Relaxed structures: Pnma GdAlO3(001) on P3221 SiO2(10-10)

2 cells of GdAlO3(001) on 3 of SiO2(10-10), with [100] along [0001]; the film is strained by +2.0% and −1.2% in the plane and +0.0% along its normal. The learned potential PET-MAD placed the film on the substrate, for up to three pairs of terminations. DFT then relaxed up to 6 Å on each side of the interface, with the rest of the substrate held and the rest of the film rigid, and the same atoms of each slab alone.

The strained slab of Pnma GdAlO3(001) alone (28 Al, 28 Gd and 84 O atoms), relaxed in r2SCAN+rVV10:
140
Lattice="0 5.3827 0 -14.622 0 0 0 0 30.72" pbc="T T F"
O -14.374 5.278 6.63
O -10.855 5.276 6.632
O -7.063 5.278 6.63
O -3.544 5.276 6.632
O -8.96 3.266 7.069
O -1.649 3.266 7.069
Gd -8.959 0.868 7.35
Gd -1.648 0.868 7.35
Gd -12.614 0.956 7.496
Gd -5.303 0.956 7.496
O -12.617 3.332 7.596
O -5.306 3.332 7.596
Al -14.515 3.721 7.569
Al -10.717 3.72 7.572
Al -7.204 3.721 7.569
Al -3.406 3.72 7.572
O -10.581 2.01 8.631
O -7.34 2.012 8.637
O -3.27 2.01 8.631
O -0.029 2.012 8.637
O -10.51 4.614 9.129
O -7.421 4.617 9.121
O -3.199 4.614 9.129
O -0.11 4.617 9.121
O -12.618 0.653 9.727
O -5.307 0.653 9.727
Al -14.449 0.796 10.14
Al -10.786 0.798 10.147
Al -7.138 0.796 10.14
Al -3.475 0.798 10.147
Gd -8.963 3.221 10.101
Gd -1.652 3.221 10.101
Gd -12.618 3.705 10.16
Gd -5.307 3.705 10.16
O -8.961 0.927 10.537
O -1.65 0.927 10.537
O -11.104 2.347 11.247
O -3.793 2.347 11.247
O -14.136 2.338 11.26
O -6.825 2.338 11.26
O -14.131 5.034 11.654
O -11.099 5.046 11.669
O -6.82 5.034 11.654
O -3.788 5.046 11.669
O -8.97 3.608 12.34
O -1.659 3.608 12.34
Gd -12.623 1.073 12.702
Gd -5.312 1.073 12.702
Gd -8.949 0.517 12.81
Gd -1.638 0.517 12.81
Al -14.442 3.487 12.755
Al -10.787 3.487 12.754
Al -7.131 3.487 12.755
Al -3.476 3.487 12.754
O -12.603 3.365 13.171
O -5.292 3.365 13.171
O -10.456 1.885 13.833
O -3.145 1.885 13.833
O -7.436 1.953 13.873
O -0.125 1.953 13.873
O -7.435 4.644 14.244
O -0.124 4.644 14.244
O -10.456 4.575 14.283
O -3.145 4.575 14.283
O -12.603 0.676 14.946
O -5.292 0.676 14.946
Gd -8.95 3.208 15.307
Gd -1.639 3.208 15.307
Al -14.442 0.796 15.362
Al -10.786 0.795 15.362
Al -7.131 0.796 15.362
Al -3.475 0.795 15.362
Gd -12.624 3.766 15.414
Gd -5.313 3.766 15.414
O -8.97 0.916 15.777
O -1.659 0.916 15.777
O -11.115 2.399 16.439
O -3.804 2.399 16.439
O -14.138 2.329 16.478
O -6.827 2.329 16.478
O -14.136 5.021 16.85
O -6.825 5.021 16.85
O -11.116 5.089 16.888
O -3.805 5.089 16.888
O -8.97 3.608 17.552
O -1.659 3.608 17.552
Gd -12.623 1.073 17.914
Gd -5.312 1.073 17.914
Gd -8.949 0.517 18.022
Gd -1.638 0.517 18.022
Al -14.442 3.487 17.967
Al -10.787 3.487 17.966
Al -7.131 3.487 17.967
Al -3.476 3.487 17.966
O -12.603 3.365 18.383
O -5.292 3.365 18.383
O -10.455 1.892 19.002
O -7.459 1.902 19.015
O -3.144 1.892 19.002
O -0.148 1.902 19.015
O -10.454 4.608 19.485
O -7.454 4.616 19.471
O -3.143 4.608 19.485
O -0.143 4.616 19.471
O -12.612 0.66 20.133
O -5.301 0.66 20.133
Gd -8.955 3.212 20.474
Gd -1.644 3.212 20.474
Al -14.442 0.794 20.557
Al -10.78 0.792 20.551
Al -7.131 0.794 20.557
Al -3.469 0.792 20.551
Gd -12.608 3.809 20.64
Gd -5.297 3.809 20.64
O -8.956 0.95 20.985
O -1.645 0.95 20.985
O -14.162 2.403 21.503
O -11.055 2.405 21.5
O -6.851 2.403 21.503
O -3.744 2.405 21.5
O -14.165 5.039 22.104
O -11.057 5.04 22.109
O -6.854 5.039 22.104
O -3.746 5.04 22.109
O -8.956 3.718 23
O -1.645 3.718 23
Al -14.405 3.327 23.061
Al -10.82 3.328 23.061
Al -7.094 3.327 23.061
Al -3.509 3.328 23.061
Gd -8.958 0.664 23.191
Gd -1.647 0.664 23.191
Gd -12.612 1.059 23.197
Gd -5.301 1.059 23.197
O -12.613 3.454 23.466
O -5.302 3.454 23.466
O -14.577 1.754 24.011
O -10.649 1.756 24.011
O -7.266 1.754 24.011
O -3.338 1.756 24.011

The interface (28 Al, 28 Gd, 174 O and 45 Si atoms), relaxed in r2SCAN+rVV10:
275
Lattice="0 5.3827 0 -14.622 0 0 0 0 53.76" pbc="T T F"
O -10.149 4.505 7.114
O -5.275 4.505 7.114
O -0.401 4.505 7.114
Si -9.779 3.753 8.365
Si -4.905 3.753 8.365
Si -0.031 3.753 8.365
O -10.487 2.419 8.907
O -5.613 2.419 8.907
O -0.739 2.419 8.907
O -13.547 4.196 9.461
O -8.673 4.196 9.461
O -3.799 4.196 9.461
O -12.494 1.178 10.051
O -7.62 1.178 10.051
O -2.746 1.178 10.051
Si -11.027 1.794 10.297
Si -6.153 1.794 10.297
Si -1.279 1.794 10.297
Si -13.462 5.38 10.572
Si -8.588 5.38 10.572
Si -3.714 5.38 10.572
O -10.067 0.599 10.803
O -5.193 0.599 10.803
O -0.319 0.599 10.803
O -11.06 2.972 11.399
O -6.186 2.972 11.399
O -1.312 2.972 11.399
O -12.926 4.76 11.956
O -8.052 4.76 11.956
O -3.178 4.76 11.956
Si -12.003 3.579 12.559
Si -7.129 3.579 12.559
Si -2.255 3.579 12.559
O -12.946 2.396 13.123
O -8.072 2.396 13.123
O -3.198 2.396 13.123
O -11.078 4.193 13.724
O -6.204 4.193 13.724
O -1.33 4.193 13.724
O -10.093 1.19 14.292
O -5.219 1.19 14.292
O -0.345 1.19 14.292
Si -13.49 1.794 14.518
Si -8.616 1.794 14.518
Si -3.742 1.794 14.518
Si -11.053 0 14.818
Si -6.179 0 14.818
Si -1.305 0 14.818
O -12.53 0.604 15.044
O -7.656 0.604 15.044
O -2.782 0.604 15.044
O -13.515 2.984 15.613
O -8.641 2.984 15.613
O -3.767 2.984 15.613
O -10.51 4.779 16.21
O -5.636 4.779 16.21
O -0.762 4.779 16.21
Si -14.449 3.588 16.779
Si -9.575 3.588 16.779
Si -4.701 3.588 16.779
O -10.51 2.398 17.347
O -5.636 2.398 17.347
O -0.762 2.398 17.347
O -13.515 4.193 17.945
O -8.641 4.193 17.945
O -3.767 4.193 17.945
O -12.53 1.19 18.513
O -7.656 1.19 18.513
O -2.782 1.19 18.513
Si -11.053 1.794 18.739
Si -6.179 1.794 18.739
Si -1.305 1.794 18.739
Si -13.49 0 19.039
Si -8.616 0 19.039
Si -3.742 0 19.039
O -10.093 0.604 19.265
O -5.219 0.604 19.265
O -0.345 0.604 19.265
O -11.078 2.984 19.834
O -6.204 2.984 19.834
O -1.33 2.984 19.834
O -12.947 4.779 20.431
O -8.073 4.779 20.431
O -3.199 4.779 20.431
Si -12.012 3.588 21
Si -7.138 3.588 21
Si -2.264 3.588 21
O -12.947 2.398 21.568
O -8.073 2.398 21.568
O -3.199 2.398 21.568
O -11.078 4.193 22.166
O -6.204 4.193 22.166
O -1.33 4.193 22.166
O -10.093 1.19 22.734
O -5.219 1.19 22.734
O -0.345 1.19 22.734
Si -13.49 1.794 22.96
Si -8.616 1.794 22.96
Si -3.742 1.794 22.96
Si -1.309 0.015 23.224
Si -6.169 5.381 23.25
Si -11.02 5.368 23.287
O -2.796 0.569 23.437
O -12.514 0.605 23.473
O -7.64 0.608 23.498
O -8.696 2.997 23.984
O -3.763 2.841 24.177
O -13.577 2.901 24.221
O -5.487 4.756 24.559
O -0.662 4.888 24.583
O -10.477 4.749 24.68
Si -9.504 3.57 25.257
Si -4.516 3.726 25.285
Si -14.225 3.94 25.298
O -10.327 2.437 26.047
O -8.24 4.084 26.118
O -3.331 4.393 26.141
O -13.162 4.866 26.14
O -6.596 0.735 26.403
O -2.016 1.153 26.448
O -5.374 2.957 26.409
O -0.535 3.324 26.479
Si -7.732 5.197 27.119
Si -2.985 0.113 27.228
Si -5.723 1.698 27.318
Si -1.088 2.116 27.343
Si -13.072 0.312 27.52
O -8.873 0.896 27.453
Si -10.129 2.02 27.678
O -4.336 0.9 27.75
O -11.715 1.158 27.778
O -14.341 1.351 27.827
O -9.956 3.579 28.262
O -6.981 4.665 28.481
O -2.333 4.966 28.605
O -1.919 2.284 28.727
O -6.374 1.961 28.797
O -13.349 4.839 28.881
O -9.915 1.548 29.375
O -4.391 3.379 29.686
Al -6.28 3.511 29.857
Al -2.575 3.596 29.888
Gd -8.094 0.558 30.031
Gd -0.778 0.638 30.125
Gd -4.407 1.061 30.128
O -11.798 3.141 30.139
Al -9.943 3.28 30.069
Gd -11.778 0.843 30.235
Al -13.509 3.566 30.197
O -8.085 3.45 30.426
O -0.715 3.751 30.366
O -5.961 5.009 31.057
O -2.859 5.013 31.148
O -13.655 1.995 31.227
O -10.15 4.936 31.158
O -2.745 2.263 31.412
O -13.289 4.807 31.442
O -5.967 2.264 31.494
O -10.059 2.305 31.751
O -8.05 0.778 32.312
O -0.809 0.73 32.383
Gd -4.419 3.671 32.51
Al -6.245 0.73 32.65
Gd -11.643 3.631 32.603
Al -13.614 0.675 32.727
Al -9.874 0.731 32.704
Al -2.597 0.715 32.689
Gd -8.055 3.157 32.668
Gd -0.783 3.211 32.67
O -11.752 0.717 32.996
O -4.416 0.661 32.994
O -6.497 4.552 33.744
O -9.643 4.538 33.755
O -2.334 4.526 33.756
O -13.881 4.595 33.871
O -13.869 1.93 34.091
O -9.605 1.822 34.246
O -6.544 1.866 34.157
O -2.307 1.868 34.158
O -11.725 3.295 34.848
O -4.414 3.295 34.848
Gd -8.073 0.448 35.211
Gd -0.762 0.448 35.211
Gd -11.747 1.005 35.318
Gd -4.436 1.005 35.318
Al -13.565 3.417 35.264
Al -9.909 3.417 35.263
Al -6.254 3.417 35.264
Al -2.598 3.417 35.263
O -8.093 3.539 35.679
O -0.782 3.539 35.679
O -10.24 5.019 36.342
O -2.929 5.019 36.342
O -13.26 4.951 36.382
O -5.949 4.951 36.382
O -13.261 2.26 36.753
O -10.239 2.329 36.792
O -5.95 2.26 36.753
O -2.928 2.329 36.792
O -8.093 0.845 37.454
O -0.782 0.845 37.454
Gd -11.745 3.696 37.816
Gd -4.434 3.696 37.816
Al -13.565 0.725 37.871
Al -9.91 0.726 37.871
Al -6.254 0.725 37.871
Al -2.599 0.726 37.871
Gd -8.072 3.138 37.923
Gd -0.761 3.138 37.923
O -11.725 0.605 38.286
O -4.414 0.605 38.286
O -9.581 4.505 38.948
O -2.27 4.505 38.948
O -13.869 4.575 38.987
O -6.558 4.575 38.987
O -9.58 1.815 39.397
O -2.269 1.815 39.397
O -13.871 1.883 39.359
O -6.559 1.883 39.359
O -11.725 3.295 40.06
O -4.414 3.295 40.06
Gd -8.073 0.448 40.422
Gd -0.762 0.448 40.422
Gd -11.747 1.005 40.53
Gd -4.436 1.005 40.53
Al -13.565 3.417 40.476
Al -9.909 3.417 40.475
Al -6.254 3.417 40.476
Al -2.598 3.417 40.475
O -8.093 3.539 40.892
O -0.782 3.539 40.892
O -10.248 5.012 41.517
O -2.937 5.012 41.517
O -13.247 4.957 41.589
O -5.936 4.957 41.589
O -13.221 2.268 41.922
O -5.91 2.268 41.922
O -10.221 2.324 42.04
O -2.91 2.324 42.04
O -8.109 0.83 42.61
O -0.798 0.83 42.61
Al -9.905 0.721 43.048
Al -2.594 0.721 43.048
Al -13.573 0.723 43.055
Al -6.262 0.723 43.055
Gd -8.077 3.174 43.116
Gd -0.766 3.174 43.116
Gd -11.762 3.685 43.063
Gd -4.451 3.685 43.063
O -11.719 0.626 43.5
O -4.408 0.626 43.5
O -9.652 4.504 44.051
O -2.341 4.504 44.051
O -13.971 1.944 44.331
O -6.66 1.944 44.331
O -13.803 4.618 44.269
O -6.492 4.618 44.269
O -9.595 1.878 44.774
O -2.284 1.878 44.774
O -11.748 3.279 45.516
O -4.437 3.279 45.516
Al -9.799 3.598 45.638
Al -2.488 3.598 45.638
Gd -11.583 0.838 45.724
Gd -4.272 0.838 45.724
Al -13.613 3.016 45.696
Al -6.302 3.016 45.696
Gd -7.947 0.485 45.766
Gd -0.635 0.485 45.766
O -7.971 3.567 46.109
O -0.66 3.567 46.109
O -9.983 5.121 46.613
O -2.672 5.121 46.613
O -13.46 1.451 46.71
O -6.149 1.451 46.71

The strained slab of Pnma GdAlO3(001) alone (28 Al, 28 Gd and 84 O atoms), relaxed in r2SCAN+rVV10:
140
Lattice="0 5.3827 0 -14.622 0 0 0 0 30.72" pbc="T T F"
O -9.875 1.717 6.549
O -2.564 1.717 6.549
O -13.678 5.352 6.487
O -6.367 5.352 6.487
O -11.858 3.294 7.122
O -4.547 3.293 7.123
Gd -11.855 0.927 7.447
Gd -4.544 0.928 7.447
Gd -8.205 0.72 7.504
Gd -0.894 0.72 7.504
Al -10.025 3.228 7.537
Al -2.714 3.228 7.537
Al -13.548 3.809 7.47
Al -6.237 3.81 7.47
O -8.075 3.456 7.636
O -0.765 3.456 7.636
O -10.187 4.923 8.438
O -2.877 4.923 8.438
O -13.365 2.119 8.867
O -6.054 2.12 8.867
O -13.282 4.791 8.918
O -5.971 4.791 8.918
O -10.154 2.292 9.113
O -2.843 2.292 9.113
O -8.12 0.805 9.769
O -0.809 0.805 9.769
Gd -8.045 3.206 10.11
Gd -0.734 3.206 10.11
Gd -11.757 3.603 10.093
Gd -4.446 3.604 10.093
Al -13.582 0.71 10.159
Al -9.925 0.735 10.18
Al -6.271 0.711 10.159
Al -2.614 0.735 10.18
O -11.732 0.632 10.538
O -4.421 0.631 10.538
O -9.633 4.525 11.193
O -2.321 4.525 11.193
O -13.906 4.598 11.336
O -6.595 4.598 11.336
O -13.873 1.922 11.591
O -6.562 1.922 11.592
O -9.62 1.852 11.687
O -2.309 1.852 11.687
O -11.742 3.307 12.34
O -4.431 3.307 12.34
Gd -8.09 0.459 12.702
Gd -0.779 0.459 12.702
Gd -11.764 1.016 12.81
Gd -4.453 1.016 12.81
Al -13.582 3.429 12.756
Al -9.926 3.429 12.755
Al -6.271 3.429 12.756
Al -2.615 3.429 12.755
O -8.109 3.551 13.171
O -0.798 3.551 13.171
O -10.257 5.031 13.834
O -2.946 5.031 13.834
O -13.277 4.963 13.873
O -5.966 4.963 13.873
O -13.278 2.272 14.245
O -5.967 2.272 14.245
O -10.256 2.34 14.284
O -2.945 2.34 14.284
O -8.11 0.856 14.946
O -0.799 0.856 14.946
Gd -11.762 3.707 15.308
Gd -4.451 3.707 15.308
Al -13.582 0.737 15.363
Al -9.927 0.738 15.363
Al -6.271 0.737 15.363
Al -2.616 0.738 15.363
Gd -8.088 3.15 15.414
Gd -0.777 3.15 15.414
O -11.742 0.617 15.778
O -4.431 0.617 15.778
O -9.597 4.517 16.44
O -2.286 4.517 16.44
O -13.886 4.587 16.479
O -6.575 4.587 16.479
O -9.596 1.827 16.889
O -2.285 1.827 16.889
O -13.887 1.895 16.851
O -6.576 1.895 16.851
O -11.742 3.307 17.552
O -4.431 3.307 17.552
Gd -8.09 0.459 17.914
Gd -0.779 0.459 17.914
Gd -11.764 1.016 18.022
Gd -4.453 1.016 18.022
Al -13.582 3.429 17.968
Al -9.926 3.429 17.967
Al -6.271 3.429 17.968
Al -2.615 3.429 17.967
O -8.109 3.551 18.383
O -0.798 3.551 18.383
O -10.265 5.024 19.009
O -2.954 5.024 19.009
O -13.264 4.968 19.081
O -5.953 4.968 19.081
O -13.237 2.28 19.414
O -5.926 2.28 19.414
O -10.238 2.336 19.532
O -2.927 2.336 19.532
O -8.126 0.842 20.102
O -0.815 0.842 20.102
Al -13.59 0.735 20.547
Al -9.922 0.733 20.54
Al -6.279 0.735 20.547
Al -2.611 0.733 20.54
Gd -8.094 3.186 20.608
Gd -0.783 3.186 20.608
Gd -11.779 3.697 20.555
Gd -4.468 3.697 20.555
O -11.736 0.638 20.992
O -4.425 0.638 20.992
O -9.669 4.516 21.543
O -2.358 4.516 21.543
O -13.988 1.956 21.822
O -6.677 1.956 21.822
O -13.82 4.63 21.761
O -6.509 4.63 21.761
O -9.612 1.89 22.266
O -2.301 1.89 22.266
O -11.765 3.291 23.008
O -4.454 3.291 23.008
Al -9.815 3.609 23.13
Al -2.504 3.609 23.13
Gd -11.599 0.85 23.216
Gd -4.288 0.85 23.216
Al -13.63 3.027 23.188
Al -6.318 3.027 23.188
Gd -7.963 0.497 23.257
Gd -0.652 0.497 23.257
O -7.988 3.579 23.601
O -0.677 3.579 23.601
O -10 5.133 24.105
O -2.689 5.133 24.105
O -13.477 1.463 24.202
O -6.166 1.463 24.202

The interface (28 Al, 28 Gd, 174 O and 45 Si atoms), relaxed in r2SCAN+rVV10:
275
Lattice="0 5.3827 0 -14.622 0 0 0 0 51.84" pbc="T T F"
O -13.638 3.945 6.552
O -8.764 3.945 6.552
O -3.89 3.945 6.552
O -11.87 0.761 6.79
O -6.996 0.761 6.79
O -2.122 0.761 6.79
Si -13.154 5.165 7.341
Si -8.28 5.165 7.341
Si -3.406 5.165 7.341
O -14.216 1.032 7.648
O -9.342 1.032 7.648
O -4.468 1.032 7.648
Si -10.784 1.584 7.559
Si -5.91 1.584 7.559
Si -1.036 1.584 7.559
O -11.064 2.802 8.504
O -6.19 2.802 8.504
O -1.316 2.802 8.504
O -12.652 4.863 8.906
O -7.778 4.863 8.906
O -2.904 4.863 8.906
Si -11.986 3.586 9.601
Si -7.112 3.586 9.601
Si -2.238 3.586 9.601
O -12.996 2.469 10.176
O -8.122 2.469 10.176
O -3.248 2.469 10.176
O -11.05 4.16 10.787
O -6.176 4.16 10.787
O -1.302 4.16 10.787
O -10.09 1.18 11.31
O -5.216 1.18 11.31
O -0.342 1.18 11.31
Si -13.493 1.802 11.555
Si -8.619 1.802 11.555
Si -3.745 1.802 11.555
Si -11.053 0 11.856
Si -6.179 0 11.856
Si -1.305 0 11.856
O -12.53 0.604 12.082
O -7.656 0.604 12.082
O -2.782 0.604 12.082
O -13.515 2.984 12.65
O -8.641 2.984 12.65
O -3.767 2.984 12.65
O -10.51 4.779 13.248
O -5.636 4.779 13.248
O -0.762 4.779 13.248
Si -14.449 3.588 13.817
Si -9.575 3.588 13.817
Si -4.701 3.588 13.817
O -10.51 2.398 14.385
O -5.636 2.398 14.385
O -0.762 2.398 14.385
O -13.515 4.193 14.983
O -8.641 4.193 14.983
O -3.767 4.193 14.983
O -12.53 1.19 15.551
O -7.656 1.19 15.551
O -2.782 1.19 15.551
Si -11.053 1.794 15.777
Si -6.179 1.794 15.777
Si -1.305 1.794 15.777
Si -13.49 0 16.077
Si -8.616 0 16.077
Si -3.742 0 16.077
O -10.093 0.604 16.303
O -5.219 0.604 16.303
O -0.345 0.604 16.303
O -11.078 2.984 16.871
O -6.204 2.984 16.871
O -1.33 2.984 16.871
O -12.947 4.779 17.469
O -8.073 4.779 17.469
O -3.199 4.779 17.469
Si -12.012 3.588 18.038
Si -7.138 3.588 18.038
Si -2.264 3.588 18.038
O -12.947 2.398 18.606
O -8.073 2.398 18.606
O -3.199 2.398 18.606
O -11.078 4.193 19.204
O -6.204 4.193 19.204
O -1.33 4.193 19.204
O -10.093 1.19 19.772
O -5.219 1.19 19.772
O -0.345 1.19 19.772
Si -13.49 1.794 19.998
Si -8.616 1.794 19.998
Si -3.742 1.794 19.998
Si -11.053 0 20.298
Si -6.179 0 20.298
Si -1.305 0 20.298
O -12.53 0.604 20.524
O -7.656 0.604 20.524
O -2.782 0.604 20.524
O -13.515 2.984 21.092
O -8.641 2.984 21.092
O -3.767 2.984 21.092
O -0.776 4.747 21.689
O -10.479 4.79 21.685
O -5.684 4.755 21.686
Si -4.653 3.655 22.245
Si -14.445 3.578 22.269
Si -9.417 3.735 22.302
O -5.451 2.396 22.882
O -0.675 2.358 22.914
O -8.303 4.508 23.18
O -3.676 4.458 23.239
O -10.253 2.747 23.282
O -13.52 4.19 23.432
O -12.182 1.024 23.728
O -2.365 1.047 24.418
O -7.341 1.296 24.399
Si -10.871 1.724 24.359
Si -0.976 1.857 24.427
Si -5.871 1.968 24.379
Si -8.326 0.015 24.533
Si -13.171 5.362 24.471
Si -3.555 5.35 24.573
O -9.809 0.585 24.744
O -14.468 0.818 24.964
O -4.868 0.833 24.95
O -5.781 3.37 25.189
O -1.021 3.191 25.371
O -12.4 4.685 25.729
O -11.327 2.342 25.792
O -3.333 4.301 25.769
O -7.991 4.45 25.797
Si -2.08 3.631 26.545
Si -6.643 3.858 26.486
Si -12.194 3.405 26.706
O -6.657 2.518 27.404
O -13.406 2.569 27.411
O -2.261 2.295 27.463
O -6.188 4.97 27.62
O -1.859 4.768 27.721
O -9.539 0.008 28.02
O -11.212 3.465 28.039
O -13.383 5.111 28.108
Gd -11.523 0.987 28.422
O -4.218 3.63 28.65
Gd -0.455 1.029 28.668
Gd -4.17 0.508 28.799
Gd -7.85 1.082 28.816
Al -2.426 3.393 29.047
Al -6.023 3.486 28.96
Al -9.674 3.849 28.988
Al -13.513 3.597 29.062
O -7.922 3.498 29.299
O -0.608 3.248 29.409
O -5.749 1.884 29.91
O -12.973 1.973 29.935
O -10.024 2.058 29.894
O -2.772 1.867 30.007
O -2.69 4.637 30.404
O -5.808 4.656 30.392
O -10.074 4.666 30.506
O -13.111 4.535 30.568
O -0.552 0.712 30.994
O -7.91 0.753 31.064
Gd -4.251 3.226 31.442
Al -13.343 0.805 31.462
Al -9.757 0.848 31.454
Al -6.065 0.811 31.488
Al -2.394 0.802 31.476
Gd -11.547 3.23 31.489
Gd -7.925 3.81 31.592
Gd -0.564 3.798 31.631
O -4.248 0.903 31.916
O -11.546 0.952 31.936
O -13.685 2.367 32.6
O -9.423 2.38 32.606
O -6.358 2.395 32.564
O -2.125 2.365 32.602
O -13.694 5.094 33.05
O -9.402 5.08 33.019
O -6.388 5.077 33.01
O -2.091 5.069 32.999
O -11.559 3.641 33.695
O -4.248 3.641 33.695
Gd -7.901 1.106 34.057
Gd -0.59 1.106 34.057
Al -13.376 3.52 34.11
Al -9.72 3.52 34.111
Al -6.065 3.52 34.11
Al -2.409 3.52 34.111
Gd -11.538 0.549 34.165
Gd -4.227 0.549 34.165
O -7.881 3.398 34.526
O -0.57 3.398 34.526
O -13.045 1.917 35.189
O -5.734 1.917 35.189
O -10.025 1.986 35.228
O -2.714 1.986 35.228
O -13.045 4.608 35.639
O -5.734 4.608 35.639
O -10.024 4.676 35.6
O -2.713 4.676 35.6
O -7.881 0.709 36.301
O -0.57 0.709 36.301
Al -13.375 0.828 36.718
Al -9.72 0.829 36.718
Al -6.064 0.828 36.718
Al -2.409 0.829 36.718
Gd -11.539 3.241 36.663
Gd -4.228 3.241 36.663
Gd -7.902 3.799 36.769
Gd -0.591 3.799 36.769
O -11.559 0.949 37.133
O -4.248 0.949 37.133
O -13.704 2.431 37.795
O -9.415 2.362 37.834
O -6.393 2.431 37.795
O -2.104 2.362 37.834
O -13.705 5.122 38.243
O -9.414 5.053 38.206
O -6.394 5.122 38.243
O -2.103 5.053 38.206
O -11.559 3.641 38.907
O -4.248 3.641 38.907
Gd -7.901 1.106 39.269
Gd -0.59 1.106 39.269
Al -13.376 3.52 39.322
Al -9.72 3.52 39.323
Al -6.065 3.52 39.322
Al -2.409 3.52 39.323
Gd -11.538 0.549 39.377
Gd -4.227 0.549 39.377
O -7.881 3.398 39.738
O -0.57 3.398 39.738
O -13.044 1.925 40.357
O -10.048 1.934 40.37
O -5.733 1.925 40.357
O -2.737 1.934 40.37
O -13.043 4.641 40.841
O -10.043 4.648 40.826
O -5.732 4.641 40.841
O -2.732 4.648 40.826
O -7.89 0.692 41.489
O -0.579 0.692 41.489
Gd -11.544 3.245 41.829
Gd -4.233 3.245 41.829
Al -13.369 0.824 41.906
Al -9.72 0.826 41.912
Al -6.058 0.824 41.906
Al -2.409 0.826 41.912
Gd -7.886 3.842 41.996
Gd -0.575 3.842 41.996
O -11.545 0.983 42.34
O -4.234 0.983 42.34
O -13.644 2.437 42.855
O -9.44 2.436 42.859
O -6.333 2.437 42.855
O -2.129 2.436 42.859
O -13.646 5.073 43.464
O -9.443 5.072 43.459
O -6.335 5.073 43.464
O -2.132 5.072 43.459
Al -13.409 3.36 44.416
Al -9.683 3.359 44.417
Al -6.098 3.36 44.416
Al -2.372 3.359 44.417
O -11.544 3.751 44.355
O -4.234 3.751 44.355
Gd -11.547 0.697 44.546
Gd -4.236 0.697 44.546
Gd -7.89 1.092 44.553
Gd -0.579 1.092 44.553
O -7.891 3.486 44.821
O -0.58 3.486 44.821
O -13.238 1.789 45.367
O -9.855 1.787 45.366
O -5.927 1.789 45.367
O -2.544 1.787 45.366
